Al3Ga2P3Se3 (Pmm2)

Al3Ga2P3Se3 was built from Ga5P3Se3 (Pmm2; itself a constructed crystal) by replacing 60% of the Ga by Al in an ordered pattern.

How was it computed?
The geometry is from HSE06 (our DFT code, 420 eV cutoff) under symmetry constraints. Values from r2SCAN (our DFT code) and the machine-learned potential MACE-MPA-0 follow a separate relaxation.

Computing times, on virtual CPUs of a shared AMD EPYC server
Method | k-points | One run
HSE06 (our DFT code) | 6×2×4 | 92 s on 2 CPUs
r2SCAN (our DFT code) | 7×3×5 | 73 s on 1 CPU
rSCAN (GPAW) | 7×3×5 | not given
SCAN+rVV10 (VASP) | 7×3×5 | not given
HSEsol (our DFT code) | 4×2×3 | 86 s on 1 CPU
MACE-MPA-0 | n/a | under 1 s on 1 CPU
One run is the wall time to compute the 11-atom cell from scratch, at fixed geometry with those k-points, plus any analysis of its bands, orbitals and charges, which differs between methods. Semilocal runs correct the energies, forces and stresses of HSE06 (our DFT code) and HSEsol (our DFT code) for a coarse k-mesh, and a single run's time leaves them out.

The formation energy's elemental references include orthorhombic P.

Where are the atoms?
data_Al3Ga2P3Se3
_symmetry_space_group_name_H-M 'Pmm2'
_symmetry_Int_Tables_number 25
_cell_length_a 3.861
_cell_length_b 11.607
_cell_length_c 5.532
_cell_angle_alpha 90
_cell_angle_beta 90
_cell_angle_gamma 90
loop_
_atom_site_label
_atom_site_fract_x
_atom_site_fract_y
_atom_site_fract_z
P1 0.5 0 0.7524
P2 0 0.1679 0.2481
Al1 0 0 0.0015
Al2 0 0.3383 0.006
Ga1 0.5 0.1625 0.496
Se1 0 0.5 0.2531
Se2 0.5 0.3389 0.7366

What does the calculation predict?
Property | Method and value
Band gap (eV) | HSE06 gives 1.81, r2SCAN gives 1.37
Formation energy (eV/atom) | HSE06 gives −0.754, r2SCAN gives −0.766, MACE-MPA-0 gives −0.640
Volume per atom (Å³) | HSE06 gives 22.54, r2SCAN gives 22.48, MACE-MPA-0 gives 22.91
Bulk modulus (GPa) | MACE-MPA-0 gives 56

In HSE06 the gap is indirect.

What is known of its stability?
At 0 K, HSE06 finds no imaginary vibration at the zone centre. Its HSE06 energy of mixing from Ga5P3Se3 and Al5P3Se3 in the Pmm2 structure is −8 meV/atom.